Relaxed surfaces of WPt2 (Immm)

Miller indices refer to the conventional cell with roughly a = 2.7 Å, b = 8.3 Å, c = 3.9 Å. A slab's termination, or an adsorbate's site, needn't be the most stable one. Unless it was free, the lattice is the bulk crystal's, which may come from another functional.

A (101) slab (14 Pt and 7 W atoms), relaxed in PBEsol:
21
Lattice="4.78 0 0 -2.362 4.1557 0 0 0 28.3017" pbc="T T F"
Pt 2.349 1.317 7.374
Pt -0.016 2.692 7.374
W 2.406 4.135 7.473
W 0.786 1.351 9.566
Pt 3.158 2.753 9.643
Pt 0.833 4.106 9.643
Pt 4.006 1.353 11.891
W 1.597 2.745 11.894
Pt -0.803 4.151 11.891
Pt 2.348 1.355 14.151
Pt 0.017 2.711 14.151
W 2.392 4.111 14.151
W 0.769 1.321 16.408
Pt 3.14 2.713 16.411
Pt 0.807 4.07 16.411
Pt 3.988 1.313 18.659
W 1.579 2.714 18.736
Pt -0.829 4.116 18.659
W 2.378 4.086 20.828
Pt 2.382 1.373 20.928
Pt 0.017 2.749 20.928

A (010) slab (8 Pt and 4 W atoms), relaxed in PBEsol:
12
Lattice="2.7608 0 0 0 3.9363 0 0 0 29.8324" pbc="T T F"
Pt 0 0 7.437
W 1.38 1.968 8.713
Pt 0 0 10.111
Pt 1.38 1.968 11.501
W 0 0 12.84
Pt 1.38 1.968 14.198
Pt 0 0 15.634
W 1.38 1.968 16.992
Pt 0 0 18.331
Pt 1.38 1.968 19.721
W 0 0 21.119
Pt 1.38 1.968 22.396

A (031) slab (14 Pt and 7 W atoms), relaxed in PBEsol:
21
Lattice="2.7608 0 0 1.3804 7.2063 0 0 0 28.3266" pbc="T T F"
Pt 2.761 1.661 7.349
Pt 2.761 6.378 7.414
W 1.38 3.99 7.529
W 2.761 0.004 9.6
Pt 1.38 2.383 9.67
Pt 2.761 4.832 9.672
Pt 1.38 0.834 11.868
W 2.761 3.22 11.901
Pt 1.38 5.619 11.944
Pt 1.38 4.065 14.149
Pt 2.761 1.63 14.178
W 2.761 6.45 14.163
Pt 2.761 0.075 16.383
W 1.38 2.474 16.425
Pt 2.761 4.86 16.458
Pt 1.38 0.862 18.655
Pt 2.761 3.311 18.657
W 1.38 5.69 18.727
W 2.761 1.704 20.797
Pt 2.761 6.522 20.913
Pt 1.38 4.033 20.977

A (051) slab (20 Pt and 10 W atoms), relaxed in PBEsol:
30
Lattice="2.7608 0 0 1.3804 10.6728 0 0 0 29.4176" pbc="T T F"
Pt 2.76 2.086 7.452
W 2.76 10.494 8.017
Pt 1.379 8.176 8.293
Pt 2.76 5.761 8.873
W 1.38 3.434 9.364
Pt 2.76 1.086 9.942
Pt 2.76 9.356 10.424
W 1.38 7.019 10.844
Pt 2.76 4.706 11.389
Pt 1.38 2.359 11.961
W 1.38 10.666 12.423
Pt 2.76 8.324 12.897
Pt 1.38 5.971 13.46
W 2.761 3.638 13.948
Pt 1.38 1.298 14.434
Pt 1.381 9.591 14.983
W 2.761 7.25 15.47
Pt 1.38 4.917 15.958
Pt 2.761 2.564 16.521
W 1.381 0.222 16.995
Pt 1.381 8.529 17.457
Pt 2.761 6.182 18.028
W 1.381 3.869 18.574
Pt 2.761 1.532 18.993
Pt 2.761 9.802 19.475
W 1.381 7.454 20.054
Pt 2.761 5.128 20.545
Pt 1.381 2.712 21.125
W 2.762 0.394 21.401
Pt 2.762 8.802 21.966
